Relaxed crystal structures

ScNiZnAl (F-43m), relaxed in r2SCAN:
{"group": "F-43m", "cell": {"a": 6.162}, "sites": [["Al", "4a", 0, 0, 0], ["Sc", "4b", 0.5, 0.5, 0.5], ["Ni", "4c", 0.25, 0.25, 0.25], ["Zn", "4d", 0.75, 0.75, 0.75]]}

MgNiZnGe (F-43m), relaxed in r2SCAN:
{"group": "F-43m", "cell": {"a": 6.108}, "sites": [["Ge", "4a", 0, 0, 0], ["Mg", "4b", 0.5, 0.5, 0.5], ["Ni", "4c", 0.25, 0.25, 0.25], ["Zn", "4d", 0.75, 0.75, 0.75]]}

Sc2NiZn (Fm-3m), relaxed in r2SCAN:
{"group": "Fm-3m", "cell": {"a": 6.475}, "sites": [["Ni", "4a", 0, 0, 0], ["Zn", "4b", 0.5, 0.5, 0.5], ["Sc", "8c", 0.25, 0.25, 0.25]]}

NiGe (P4/nmm), relaxed in r2SCAN:
{"group": "P4/nmm", "origin": 2, "cell": {"a": 3.297, "c": 4.77}, "sites": [["Ni", "2c", 0.25, 0.25, 0.1575], ["Ge", "2c", 0.25, 0.25, 0.6667]]}
